Relaxed structures: Fm-3m Al(111) on R-3m LaCuO2(01-12)

14 cells of Al(111) on 4 of LaCuO2(01-12), with [11-2] along [4-1-3-1]; the film is strained by +0.4% and −3.7% in the plane and +1.5% along its normal. The learned potential PET-MAD placed the film on the substrate, for up to three pairs of terminations. DFT then relaxed up to 6 Å on each side of the interface, with the rest of the substrate held and the rest of the film rigid, and the same atoms of each slab alone.

The interface (Al84Cu24La24O48), relaxed in r2SCAN+rVV10:
180
Lattice="7.6638 6.0539 0 -7.6638 6.0539 0 0 0 44.8" pbc="T T F"
O -3.828 4.649 7.145
O 0.004 4.649 7.145
O 3.836 4.649 7.145
O 0.004 10.703 7.145
La -5.744 5.849 7.629
La -1.912 5.849 7.629
La 1.919 5.849 7.629
La 5.751 5.849 7.629
Cu 0.007 2.964 7.721
Cu -3.825 9.018 7.721
Cu 0.006 9.018 7.721
Cu 3.838 9.018 7.721
O 0.005 1.242 8.225
O -3.827 7.296 8.225
O 0.005 7.296 8.225
O 3.837 7.296 8.225
O -5.743 5.857 9.979
O -1.911 5.857 9.979
O 1.921 5.857 9.979
O 5.753 5.856 9.979
La 0 1.182 10.623
Cu -1.912 4.185 10.649
Cu 1.92 4.185 10.649
La -3.831 7.236 10.623
La 0 7.236 10.623
La 3.832 7.236 10.623
Cu -1.912 10.239 10.649
Cu 1.92 10.239 10.649
O -1.915 2.508 11.294
O 1.917 2.508 11.294
O -1.915 8.562 11.294
O 1.917 8.562 11.294
O 0 1.064 13.057
O -3.832 7.118 13.057
O 0 7.118 13.057
O 3.832 7.118 13.057
La -1.916 2.416 13.715
La 1.916 2.416 13.715
Cu -3.832 5.443 13.715
Cu 0 5.443 13.715
Cu 3.832 5.443 13.715
La -1.916 8.47 13.715
La 1.916 8.47 13.715
Cu 0 11.497 13.715
O -3.832 3.768 14.372
O 0 3.768 14.372
O 3.832 3.768 14.372
O 0 9.822 14.372
O -1.916 2.276 16.146
O 1.916 2.276 16.146
O -1.916 8.33 16.146
O 1.916 8.33 16.146
La -3.832 3.629 16.804
La 0 3.629 16.804
La 3.832 3.628 16.804
Cu -5.748 6.656 16.804
Cu -1.916 6.656 16.804
Cu 1.916 6.655 16.804
Cu 5.748 6.655 16.804
La 0 9.682 16.804
O -5.748 4.981 17.461
O -1.916 4.981 17.461
O 1.916 4.981 17.461
O 5.748 4.981 17.461
O -3.819 3.51 19.249
O 3.787 3.529 19.223
O 0.035 9.539 19.244
O 0.004 3.55 19.256
Cu 0.004 1.847 19.765
Cu -3.836 7.915 19.837
La 5.735 4.796 19.899
La -5.713 4.884 19.865
La 1.916 4.897 19.91
Cu 0.028 7.875 19.896
Cu 3.822 7.897 19.898
La -1.926 4.836 19.979
O -0.022 0.169 20.358
O -3.764 6.288 20.541
O -0.016 6.221 20.596
O 3.836 6.246 20.58
O 5.749 4.797 22.239
O -5.645 5.068 22.244
O 1.944 4.797 22.347
O -2.025 4.888 22.438
La -0.037 0.217 22.731
Cu 1.953 9.439 22.858
La 0.001 6.116 22.984
La 3.865 6.157 22.984
La -3.779 6.455 22.958
Cu 1.815 3.257 23.315
O 1.865 7.741 23.512
O -1.648 7.732 23.567
O 1.696 1.474 23.806
O 5.794 7.192 23.848
Cu -1.601 9.889 23.864
Cu -2.145 4.01 24.166
Al 1.654 8.383 25.231
Al -1.312 8.001 25.345
Al 1.25 1.322 25.593
Al 6.03 6.931 25.604
Al -0.034 10.625 25.717
Al -0.493 3.494 25.922
Al 4.833 4.272 25.927
Al -3.375 2.972 26.049
Al 2.162 3.968 25.967
Al -5.02 5.03 26.024
Al -2.275 5.547 26.102
Al -3.845 7.735 26.242
Al 0.477 6.139 26.252
Al 3.287 6.473 26.273
Al 6.169 5.309 28.14
Al 0.131 9.17 28.117
Al -0.41 1.81 28.186
Al -6.455 5.712 28.295
Al 2.856 9.598 28.348
Al 2.276 2.255 28.358
Al -2.033 3.983 28.365
Al 0.686 4.415 28.383
Al 3.418 4.833 28.393
Al -3.713 6.132 28.421
Al -0.988 6.621 28.431
Al 4.574 7.473 28.42
Al -2.566 8.788 28.362
Al 1.779 7.067 28.462
Al -0.221 0.237 30.72
Al -1.863 2.399 30.72
Al 0.874 2.832 30.72
Al 3.611 3.264 30.72
Al -3.505 4.561 30.72
Al -0.768 4.994 30.72
Al 1.969 5.426 30.72
Al 4.706 5.859 30.72
Al -5.148 6.724 30.72
Al -2.411 7.156 30.72
Al 0.326 7.588 30.72
Al 3.063 8.021 30.72
Al -1.316 9.751 30.72
Al 1.421 10.183 30.72
Al 1.056 1.246 33.052
Al -3.323 2.976 33.052
Al -0.586 3.408 33.052
Al 2.151 3.841 33.052
Al 4.888 4.273 33.052
Al -4.965 5.138 33.052
Al -2.228 5.57 33.052
Al 0.509 6.003 33.052
Al 3.246 6.435 33.052
Al 5.983 6.868 33.052
Al -3.87 7.733 33.052
Al -1.133 8.165 33.052
Al 1.604 8.597 33.052
Al -0.039 10.759 33.052
Al -0.433 1.82 35.378
Al 2.304 2.252 35.378
Al -2.075 3.982 35.378
Al 0.662 4.414 35.378
Al 3.399 4.847 35.378
Al 6.136 5.279 35.378
Al -6.454 5.712 35.378
Al -3.717 6.144 35.378
Al -0.98 6.577 35.378
Al 1.757 7.009 35.378
Al 4.494 7.441 35.378
Al -2.622 8.739 35.378
Al 0.115 9.171 35.378
Al 2.852 9.603 35.378
Al -0.274 0.234 37.721
Al -1.916 2.397 37.721
Al 0.821 2.829 37.721
Al 3.558 3.261 37.721
Al -3.558 4.559 37.721
Al -0.821 4.991 37.721
Al 1.916 5.423 37.721
Al 4.653 5.856 37.721
Al -5.2 6.721 37.721
Al -2.463 7.153 37.721
Al 0.274 7.586 37.721
Al 3.011 8.018 37.721
Al -1.369 9.748 37.721
Al 1.368 10.18 37.721

The strained slab of Fm-3m Al(111) alone (Al84), relaxed in r2SCAN+rVV10:
84
Lattice="7.6638 6.0539 0 -7.6638 6.0539 0 0 0 25.6" pbc="T T F"
Al 1.081 1.33 6.965
Al -3.297 3.06 6.966
Al -0.561 3.492 6.965
Al 2.176 3.925 6.965
Al 4.914 4.357 6.966
Al -4.94 5.222 6.965
Al -2.202 5.655 6.964
Al 0.535 6.086 6.967
Al 3.272 6.519 6.966
Al 6.009 6.951 6.965
Al -3.845 7.817 6.965
Al -1.109 8.247 6.97
Al 1.63 8.682 6.966
Al -0.013 10.843 6.966
Al -0.391 1.911 9.31
Al 2.347 2.343 9.31
Al -2.033 4.073 9.309
Al 0.705 4.506 9.31
Al 3.441 4.938 9.31
Al 6.178 5.37 9.31
Al -6.412 5.803 9.31
Al -3.675 6.235 9.309
Al -0.938 6.667 9.31
Al 1.799 7.1 9.311
Al 4.536 7.532 9.31
Al -2.58 8.83 9.311
Al 0.157 9.263 9.312
Al 2.893 9.694 9.309
Al -0.241 0.324 11.635
Al -1.883 2.486 11.635
Al 0.854 2.918 11.635
Al 3.591 3.351 11.635
Al -3.525 4.648 11.635
Al -0.788 5.08 11.635
Al 1.949 5.513 11.635
Al 4.686 5.945 11.635
Al -5.167 6.81 11.635
Al -2.43 7.243 11.635
Al 0.307 7.675 11.635
Al 3.044 8.107 11.635
Al -1.336 9.837 11.635
Al 1.401 10.27 11.635
Al 1.037 1.333 13.967
Al -3.343 3.063 13.967
Al -0.606 3.495 13.967
Al 2.131 3.927 13.967
Al 4.869 4.36 13.967
Al -4.985 5.225 13.967
Al -2.248 5.657 13.967
Al 0.489 6.09 13.967
Al 3.226 6.522 13.967
Al 5.963 6.954 13.967
Al -3.89 7.819 13.967
Al -1.153 8.252 13.967
Al 1.584 8.684 13.967
Al -0.058 10.846 13.967
Al -0.452 1.907 16.293
Al 2.285 2.339 16.293
Al -2.095 4.069 16.293
Al 0.642 4.501 16.293
Al 3.379 4.934 16.293
Al 6.116 5.366 16.293
Al -6.474 5.798 16.293
Al -3.737 6.231 16.293
Al -1 6.663 16.293
Al 1.737 7.096 16.293
Al 4.474 7.528 16.293
Al -2.642 8.825 16.293
Al 0.095 9.258 16.293
Al 2.832 9.69 16.293
Al -0.293 0.321 18.636
Al -1.936 2.483 18.636
Al 0.801 2.916 18.636
Al 3.538 3.348 18.636
Al -3.578 4.645 18.636
Al -0.841 5.078 18.636
Al 1.896 5.51 18.636
Al 4.633 5.943 18.636
Al -5.22 6.807 18.636
Al -2.483 7.24 18.636
Al 0.254 7.672 18.636
Al 2.991 8.105 18.636
Al -1.388 9.834 18.636
Al 1.349 10.267 18.636
